Relaxed structures from a DFT study of the etch step *ReBr + *Br → ReBr2(g) (the Re is an adatom, and takes Br from the terrace) on Re(0001) with 3.8 Br per nm² on its terrace

They can include metastable forms and reference structures, such as a clean host or a free molecule. Learned potentials proposed many of the starting structures, and made any amorphous part.

A slab (Br5Re65), relaxed in r2SCAN+rVV10 with the first 32 atoms held:
70
Lattice="11.006 0 0 -5.503 9.5315 0 0 0 22.5" pbc="T T F"
Re 0 1.589 6
Re 2.752 1.589 6
Re 5.503 1.589 6
Re 8.255 1.589 6
Re -1.376 3.971 6
Re 1.376 3.971 6
Re 4.127 3.971 6
Re 6.879 3.971 6
Re -2.752 6.354 6
Re 0 6.354 6
Re 2.752 6.354 6
Re 5.503 6.354 6
Re -4.127 8.737 6
Re -1.376 8.737 6
Re 1.376 8.737 6
Re 4.127 8.737 6
Re 1.376 0.794 8.226
Re 4.127 0.794 8.226
Re 6.879 0.794 8.226
Re 9.63 0.794 8.226
Re 0 3.177 8.226
Re 2.752 3.177 8.226
Re 5.503 3.177 8.226
Re 8.255 3.177 8.226
Re -1.376 5.56 8.226
Re 1.376 5.56 8.226
Re 4.127 5.56 8.226
Re 6.879 5.56 8.226
Re -2.752 7.943 8.226
Re 0 7.943 8.226
Re 2.752 7.943 8.226
Re 5.503 7.943 8.226
Re 0.015 1.58 10.535
Re 5.504 1.584 10.533
Re 8.253 1.584 10.515
Re -1.376 3.972 10.533
Re 1.393 3.96 10.491
Re 4.119 3.963 10.471
Re -2.748 6.35 10.516
Re -0.003 6.373 10.472
Re 5.501 6.372 10.478
Re -1.381 8.739 10.496
Re 1.363 8.74 10.486
Re 4.139 8.725 10.469
Re 2.744 1.57 10.565
Re 6.879 3.969 10.552
Re 2.748 6.355 10.588
Re -4.128 8.738 10.557
Re 4.151 0.776 12.611
Re 6.889 0.8 12.647
Re 9.589 0.82 12.563
Re 0.015 3.141 12.589
Re 2.737 3.186 12.587
Re 5.471 3.167 12.619
Re 6.893 5.538 12.601
Re -1.407 5.569 12.634
Re 0.005 7.912 12.562
Re 5.474 7.904 12.593
Re -2.704 7.957 12.594
Re 8.287 3.184 12.662
Re 1.281 5.543 12.667
Re 4.178 5.528 12.681
Re 2.767 8.022 12.682
Re 1.375 0.854 12.782
Re 2.722 6.349 14.438
Br -4.123 8.538 14.729
Br 5.481 1.557 14.779
Br 1.369 2.534 14.827
Br 8.25 4.755 14.781
Br 2.8 6.288 16.852

A slab (Br5Re65), relaxed in r2SCAN+rVV10 with the first 32 atoms held:
70
Lattice="11.006 0 0 -5.503 9.5315 0 0 0 22.5" pbc="T T F"
Re 0 1.589 6
Re 2.752 1.589 6
Re 5.503 1.589 6
Re 8.255 1.589 6
Re -1.376 3.971 6
Re 1.376 3.971 6
Re 4.127 3.971 6
Re 6.879 3.971 6
Re -2.752 6.354 6
Re 0 6.354 6
Re 2.752 6.354 6
Re 5.503 6.354 6
Re -4.127 8.737 6
Re -1.376 8.737 6
Re 1.376 8.737 6
Re 4.127 8.737 6
Re 1.376 0.794 8.226
Re 4.127 0.794 8.226
Re 6.879 0.794 8.226
Re 9.63 0.794 8.226
Re 0 3.177 8.226
Re 2.752 3.177 8.226
Re 5.503 3.177 8.226
Re 8.255 3.177 8.226
Re -1.376 5.56 8.226
Re 1.376 5.56 8.226
Re 4.127 5.56 8.226
Re 6.879 5.56 8.226
Re -2.752 7.943 8.226
Re 0 7.943 8.226
Re 2.752 7.943 8.226
Re 5.503 7.943 8.226
Re 0 1.587 10.533
Re 2.759 1.575 10.548
Re 8.251 1.578 10.515
Re -1.369 3.971 10.548
Re 1.387 3.96 10.48
Re 4.112 3.966 10.462
Re 6.879 3.975 10.527
Re -2.751 6.35 10.508
Re 0.002 6.379 10.481
Re 5.507 6.371 10.48
Re -4.124 8.743 10.494
Re 1.363 8.727 10.489
Re 4.14 8.736 10.483
Re 5.493 1.575 10.552
Re 2.754 6.35 10.59
Re -1.373 8.75 10.577
Re 1.387 0.782 12.616
Re 6.926 0.812 12.619
Re 9.61 0.791 12.631
Re 0.03 3.161 12.628
Re 2.757 3.205 12.564
Re 5.497 3.171 12.563
Re 8.25 3.196 12.628
Re -1.397 5.54 12.603
Re 6.915 5.564 12.629
Re -2.795 7.944 12.573
Re 0.032 7.88 12.626
Re 5.496 7.907 12.56
Re 1.315 5.522 12.69
Re 4.202 5.512 12.682
Re 2.74 8.009 12.685
Re 4.086 0.827 12.803
Re 2.764 6.334 14.451
Br -1.506 8.488 14.738
Br 0.023 1.535 14.757
Br 5.658 1.819 14.765
Br -2.739 4.751 14.782
Br 2.688 6.337 16.867

A slab (Br5Re65), relaxed in r2SCAN+rVV10 with the first 32 atoms held:
70
Lattice="11.006 0 0 -5.503 9.5315 0 0 0 22.5" pbc="T T F"
Re 0 1.589 6
Re 2.752 1.589 6
Re 5.503 1.589 6
Re 8.255 1.589 6
Re -1.376 3.971 6
Re 1.376 3.971 6
Re 4.127 3.971 6
Re 6.879 3.971 6
Re -2.752 6.354 6
Re 0 6.354 6
Re 2.752 6.354 6
Re 5.503 6.354 6
Re -4.127 8.737 6
Re -1.376 8.737 6
Re 1.376 8.737 6
Re 4.127 8.737 6
Re 1.376 0.794 8.226
Re 4.127 0.794 8.226
Re 6.879 0.794 8.226
Re 9.63 0.794 8.226
Re 0 3.177 8.226
Re 2.752 3.177 8.226
Re 5.503 3.177 8.226
Re 8.255 3.177 8.226
Re -1.376 5.56 8.226
Re 1.376 5.56 8.226
Re 4.127 5.56 8.226
Re 6.879 5.56 8.226
Re -2.752 7.943 8.226
Re 0 7.943 8.226
Re 2.752 7.943 8.226
Re 5.503 7.943 8.226
Re 0.001 1.593 10.515
Re 2.743 1.581 10.509
Re 5.5 1.582 10.517
Re 1.384 3.967 10.464
Re 4.125 3.956 10.472
Re -2.753 6.363 10.485
Re 0.003 6.373 10.482
Re 5.51 6.372 10.484
Re -1.377 8.739 10.546
Re 1.353 8.731 10.508
Re 4.145 8.726 10.453
Re 8.254 1.596 10.556
Re -1.383 3.97 10.563
Re 6.882 3.972 10.557
Re 2.751 6.346 10.595
Re -4.126 8.744 10.551
Re 1.409 0.816 12.627
Re 4.145 0.807 12.625
Re 6.833 0.78 12.611
Re 9.621 0.814 12.587
Re 0.002 3.156 12.614
Re 2.751 3.188 12.55
Re 5.482 3.186 12.607
Re -1.387 5.601 12.565
Re 6.888 5.565 12.594
Re -2.747 7.902 12.619
Re 5.469 7.926 12.615
Re -0.004 7.957 12.647
Re 1.3 5.511 12.693
Re 4.163 5.54 12.673
Re 2.794 8.036 12.666
Re 8.293 3.16 12.81
Re 2.717 6.408 14.439
Br -4.127 8.717 14.736
Br 5.469 0.055 14.811
Br -1.214 2.268 14.804
Br 6.719 4.1 14.778
Br 2.759 6.578 16.849

A slab (Br3Re64), relaxed in r2SCAN+rVV10 with the first 32 atoms held:
67
Lattice="11.006 0 0 -5.503 9.5315 0 0 0 22.5" pbc="T T F"
Re 0 1.589 6
Re 2.752 1.589 6
Re 5.503 1.589 6
Re 8.255 1.589 6
Re -1.376 3.971 6
Re 1.376 3.971 6
Re 4.127 3.971 6
Re 6.879 3.971 6
Re -2.752 6.354 6
Re 0 6.354 6
Re 2.752 6.354 6
Re 5.503 6.354 6
Re -4.127 8.737 6
Re -1.376 8.737 6
Re 1.376 8.737 6
Re 4.127 8.737 6
Re 1.376 0.794 8.226
Re 4.127 0.794 8.226
Re 6.879 0.794 8.226
Re 9.63 0.794 8.226
Re 0 3.177 8.226
Re 2.752 3.177 8.226
Re 5.503 3.177 8.226
Re 8.255 3.177 8.226
Re -1.376 5.56 8.226
Re 1.376 5.56 8.226
Re 4.127 5.56 8.226
Re 6.879 5.56 8.226
Re -2.752 7.943 8.226
Re 0 7.943 8.226
Re 2.752 7.943 8.226
Re 5.503 7.943 8.226
Re -0.002 1.593 10.542
Re 2.744 1.587 10.506
Re 5.498 1.585 10.536
Re 8.255 1.596 10.536
Re -1.379 3.967 10.54
Re 1.375 3.976 10.506
Re 4.126 3.971 10.503
Re 6.875 3.975 10.51
Re 2.75 6.35 10.51
Re -2.755 6.357 10.507
Re 0.004 6.354 10.508
Re 5.5 6.357 10.521
Re -1.376 8.735 10.549
Re 1.368 8.74 10.532
Re 4.131 8.734 10.509
Re -4.135 8.733 10.553
Re 1.406 0.808 12.621
Re 4.144 0.81 12.638
Re 6.854 0.771 12.622
Re 9.606 0.81 12.625
Re 2.746 3.167 12.585
Re 5.498 3.204 12.593
Re 6.883 5.532 12.591
Re -1.378 5.596 12.578
Re 1.368 5.561 12.601
Re 4.125 5.559 12.594
Re -2.749 7.91 12.624
Re 0 7.944 12.649
Re 2.778 7.937 12.578
Re 0.002 3.18 12.651
Re 8.255 3.182 12.662
Re 5.461 7.928 12.657
Br 9.623 2.383 14.795
Br -4.14 8.713 14.756
Br -0.016 9.523 14.801

A slab (Br3Re64), relaxed in r2SCAN+rVV10 with the first 32 atoms held:
67
Lattice="11.006 0 0 -5.503 9.5315 0 0 0 22.5" pbc="T T F"
Re 0 1.589 6
Re 2.752 1.589 6
Re 5.503 1.589 6
Re 8.255 1.589 6
Re -1.376 3.971 6
Re 1.376 3.971 6
Re 4.127 3.971 6
Re 6.879 3.971 6
Re -2.752 6.354 6
Re 0 6.354 6
Re 2.752 6.354 6
Re 5.503 6.354 6
Re -4.127 8.737 6
Re -1.376 8.737 6
Re 1.376 8.737 6
Re 4.127 8.737 6
Re 1.376 0.794 8.226
Re 4.127 0.794 8.226
Re 6.879 0.794 8.226
Re 9.63 0.794 8.226
Re 0 3.177 8.226
Re 2.752 3.177 8.226
Re 5.503 3.177 8.226
Re 8.255 3.177 8.226
Re -1.376 5.56 8.226
Re 1.376 5.56 8.226
Re 4.127 5.56 8.226
Re 6.879 5.56 8.226
Re -2.752 7.943 8.226
Re 0 7.943 8.226
Re 2.752 7.943 8.226
Re 5.503 7.943 8.226
Re 0 1.588 10.507
Re 2.749 1.595 10.512
Re 5.505 1.586 10.521
Re -1.38 3.966 10.512
Re 4.128 3.969 10.516
Re 6.88 3.973 10.516
Re -2.75 6.357 10.521
Re 0.006 6.352 10.512
Re 2.748 6.354 10.521
Re 5.501 6.355 10.516
Re -1.381 8.733 10.512
Re 1.375 8.744 10.512
Re 4.134 8.736 10.512
Re 8.248 1.588 10.564
Re 1.379 3.978 10.564
Re -4.124 8.732 10.564
Re 1.371 0.806 12.613
Re 4.143 0.808 12.583
Re 9.643 0.792 12.613
Re -0.008 3.168 12.613
Re 5.476 3.194 12.597
Re 6.878 5.529 12.597
Re -1.396 5.567 12.583
Re 4.155 5.575 12.597
Re 0 7.943 12.579
Re 2.756 7.922 12.583
Re 6.834 0.758 12.666
Re 2.788 3.147 12.652
Re 8.263 3.224 12.652
Re 1.367 5.617 12.666
Re -2.698 7.922 12.666
Re 5.458 7.926 12.652
Br 8.258 1.578 14.742
Br 1.365 3.973 14.742
Br -4.12 8.746 14.741

A slab (Br3Re64), relaxed in r2SCAN+rVV10 with the first 32 atoms held:
67
Lattice="11.006 0 0 -5.503 9.5315 0 0 0 22.5" pbc="T T F"
Re 0 1.589 6
Re 2.752 1.589 6
Re 5.503 1.589 6
Re 8.255 1.589 6
Re -1.376 3.971 6
Re 1.376 3.971 6
Re 4.127 3.971 6
Re 6.879 3.971 6
Re -2.752 6.354 6
Re 0 6.354 6
Re 2.752 6.354 6
Re 5.503 6.354 6
Re -4.127 8.737 6
Re -1.376 8.737 6
Re 1.376 8.737 6
Re 4.127 8.737 6
Re 1.376 0.794 8.226
Re 4.127 0.794 8.226
Re 6.879 0.794 8.226
Re 9.63 0.794 8.226
Re 0 3.177 8.226
Re 2.752 3.177 8.226
Re 5.503 3.177 8.226
Re 8.255 3.177 8.226
Re -1.376 5.56 8.226
Re 1.376 5.56 8.226
Re 4.127 5.56 8.226
Re 6.879 5.56 8.226
Re -2.752 7.943 8.226
Re 0 7.943 8.226
Re 2.752 7.943 8.226
Re 5.503 7.943 8.226
Re 0.003 1.594 10.515
Re 2.748 1.595 10.515
Re 5.505 1.591 10.523
Re 8.253 1.591 10.524
Re -1.377 3.969 10.516
Re 4.129 3.969 10.516
Re -2.752 6.358 10.518
Re 0.003 6.354 10.519
Re 2.748 6.354 10.519
Re 5.504 6.358 10.518
Re -1.379 8.735 10.51
Re 1.376 8.744 10.512
Re 4.131 8.735 10.51
Re 1.376 3.982 10.562
Re 6.879 3.973 10.56
Re -4.127 8.74 10.564
Re 1.376 0.811 12.623
Re 4.145 0.798 12.582
Re 6.879 0.757 12.611
Re 9.613 0.798 12.582
Re -0.05 3.148 12.63
Re 2.802 3.148 12.63
Re -1.377 5.583 12.585
Re 4.129 5.582 12.585
Re 6.879 5.563 12.623
Re -2.704 7.922 12.649
Re -0.01 7.945 12.592
Re 2.761 7.945 12.592
Re 5.456 7.922 12.649
Re 5.448 3.152 12.656
Re 8.31 3.152 12.656
Re 1.376 5.608 12.66
Br 1.375 3.949 14.714
Br 6.879 3.954 14.734
Br -4.127 8.741 14.737

A slab (Br5Re65), relaxed in r2SCAN+rVV10 with the first 32 atoms held:
70
Lattice="11.006 0 0 -5.503 9.5315 0 0 0 22.5" pbc="T T F"
Re 0 1.589 6
Re 2.752 1.589 6
Re 5.503 1.589 6
Re 8.255 1.589 6
Re -1.376 3.971 6
Re 1.376 3.971 6
Re 4.127 3.971 6
Re 6.879 3.971 6
Re -2.752 6.354 6
Re 0 6.354 6
Re 2.752 6.354 6
Re 5.503 6.354 6
Re -4.127 8.737 6
Re -1.376 8.737 6
Re 1.376 8.737 6
Re 4.127 8.737 6
Re 1.376 0.794 8.226
Re 4.127 0.794 8.226
Re 6.879 0.794 8.226
Re 9.63 0.794 8.226
Re 0 3.177 8.226
Re 2.752 3.177 8.226
Re 5.503 3.177 8.226
Re 8.255 3.177 8.226
Re -1.376 5.56 8.226
Re 1.376 5.56 8.226
Re 4.127 5.56 8.226
Re 6.879 5.56 8.226
Re -2.752 7.943 8.226
Re 0 7.943 8.226
Re 2.752 7.943 8.226
Re 5.503 7.943 8.226
Re 0.006 1.584 10.453
Re 2.739 1.603 10.511
Re 5.495 1.593 10.515
Re 8.248 1.586 10.542
Re -1.382 3.985 10.521
Re 4.114 3.969 10.499
Re 6.865 3.974 10.532
Re -0.016 6.342 10.516
Re -2.743 6.352 10.532
Re 2.756 6.362 10.452
Re 5.51 6.361 10.504
Re -4.125 8.737 10.544
Re -1.385 8.743 10.494
Re 1.378 8.746 10.536
Re 4.124 8.737 10.53
Re 1.378 3.974 10.598
Re 4.115 5.596 12.545
Re 1.344 0.81 12.602
Re 4.146 0.8 12.564
Re 9.6 0.789 12.618
Re 5.484 3.176 12.618
Re 8.253 3.195 12.606
Re 6.88 5.559 12.615
Re -2.719 7.936 12.624
Re 5.503 7.909 12.622
Re -0.045 7.958 12.561
Re 2.767 7.97 12.649
Re 6.866 0.776 12.656
Re -0.065 3.096 12.709
Re 2.777 3.159 12.664
Re -1.357 5.572 12.684
Re 1.433 5.67 12.696
Re 0.755 4.367 14.541
Br -4.093 8.747 14.749
Br 8.251 0.012 14.79
Br 6.781 3.977 14.771
Br 2.72 3.215 15.423
Br -1.126 5.634 15.47

A slab (Br5Re65), relaxed in r2SCAN+rVV10 with the first 32 atoms held:
70
Lattice="11.006 0 0 -5.503 9.5315 0 0 0 22.5" pbc="T T F"
Re 0 1.589 6
Re 2.752 1.589 6
Re 5.503 1.589 6
Re 8.255 1.589 6
Re -1.376 3.971 6
Re 1.376 3.971 6
Re 4.127 3.971 6
Re 6.879 3.971 6
Re -2.752 6.354 6
Re 0 6.354 6
Re 2.752 6.354 6
Re 5.503 6.354 6
Re -4.127 8.737 6
Re -1.376 8.737 6
Re 1.376 8.737 6
Re 4.127 8.737 6
Re 1.376 0.794 8.226
Re 4.127 0.794 8.226
Re 6.879 0.794 8.226
Re 9.63 0.794 8.226
Re 0 3.177 8.226
Re 2.752 3.177 8.226
Re 5.503 3.177 8.226
Re 8.255 3.177 8.226
Re -1.376 5.56 8.226
Re 1.376 5.56 8.226
Re 4.127 5.56 8.226
Re 6.879 5.56 8.226
Re -2.752 7.943 8.226
Re 0 7.943 8.226
Re 2.752 7.943 8.226
Re 5.503 7.943 8.226
Re 0.004 1.601 10.499
Re 2.758 1.577 10.464
Re 5.511 1.582 10.544
Re 8.259 1.59 10.516
Re -1.362 3.974 10.515
Re 4.128 3.986 10.52
Re 6.881 3.971 10.501
Re 2.761 6.35 10.523
Re -0.01 6.35 10.463
Re 5.495 6.351 10.53
Re -4.126 8.724 10.515
Re -1.378 8.736 10.508
Re 1.38 8.74 10.512
Re 4.134 8.742 10.54
Re 1.376 3.969 10.6
Re -2.754 6.353 10.551
Re 1.4 0.79 12.548
Re 4.108 0.753 12.647
Re 6.898 0.793 12.629
Re 9.64 0.824 12.609
Re 5.532 3.211 12.605
Re 8.266 3.176 12.565
Re 6.832 5.527 12.619
Re -1.348 5.574 12.608
Re 2.724 7.939 12.621
Re 5.502 7.938 12.621
Re -2.752 7.998 12.645
Re 0.015 7.961 12.572
Re 2.79 3.086 12.699
Re -0.024 3.156 12.665
Re 4.112 5.533 12.671
Re 1.331 5.645 12.724
Re 2.014 4.313 14.561
Br 5.528 1.575 14.74
Br -2.775 6.343 14.716
Br 4.141 8.82 14.745
Br 0.048 3.167 15.443
Br 4.029 5.331 15.505

A slab (Br5Re65), relaxed in r2SCAN+rVV10 with the first 32 atoms held:
70
Lattice="11.006 0 0 -5.503 9.5315 0 0 0 22.5" pbc="T T F"
Re 0 1.589 6
Re 2.752 1.589 6
Re 5.503 1.589 6
Re 8.255 1.589 6
Re -1.376 3.971 6
Re 1.376 3.971 6
Re 4.127 3.971 6
Re 6.879 3.971 6
Re -2.752 6.354 6
Re 0 6.354 6
Re 2.752 6.354 6
Re 5.503 6.354 6
Re -4.127 8.737 6
Re -1.376 8.737 6
Re 1.376 8.737 6
Re 4.127 8.737 6
Re 1.376 0.794 8.226
Re 4.127 0.794 8.226
Re 6.879 0.794 8.226
Re 9.63 0.794 8.226
Re 0 3.177 8.226
Re 2.752 3.177 8.226
Re 5.503 3.177 8.226
Re 8.255 3.177 8.226
Re -1.376 5.56 8.226
Re 1.376 5.56 8.226
Re 4.127 5.56 8.226
Re 6.879 5.56 8.226
Re -2.752 7.943 8.226
Re 0 7.943 8.226
Re 2.752 7.943 8.226
Re 5.503 7.943 8.226
Re 0 1.586 10.437
Re 2.758 6.355 10.447
Re 2.746 1.598 10.538
Re 5.499 1.592 10.511
Re 8.25 1.583 10.537
Re -1.375 3.987 10.525
Re 4.111 3.972 10.506
Re 6.871 3.972 10.494
Re -2.74 6.34 10.517
Re -0.014 6.347 10.508
Re 5.509 6.348 10.532
Re -4.126 8.736 10.525
Re 4.129 8.741 10.529
Re -1.388 8.751 10.516
Re 1.38 8.751 10.536
Re 1.375 3.968 10.601
Re 1.375 0.772 12.617
Re 4.111 0.774 12.637
Re 9.62 0.773 12.636
Re 5.501 3.144 12.566
Re 8.226 3.204 12.563
Re 6.894 5.542 12.623
Re 4.107 5.575 12.599
Re -0.009 7.941 12.55
Re 5.508 7.932 12.599
Re -2.742 7.951 12.603
Re 2.746 7.972 12.623
Re 6.88 0.802 12.671
Re -0.045 3.061 12.706
Re 2.78 3.201 12.669
Re -1.381 5.566 12.678
Re 1.427 5.659 12.691
Re 0.671 4.386 14.535
Br 5.507 6.297 14.768
Br -2.754 9.437 14.791
Br 2.756 9.513 14.786
Br -1.317 5.515 15.433
Br 2.687 3.395 15.467
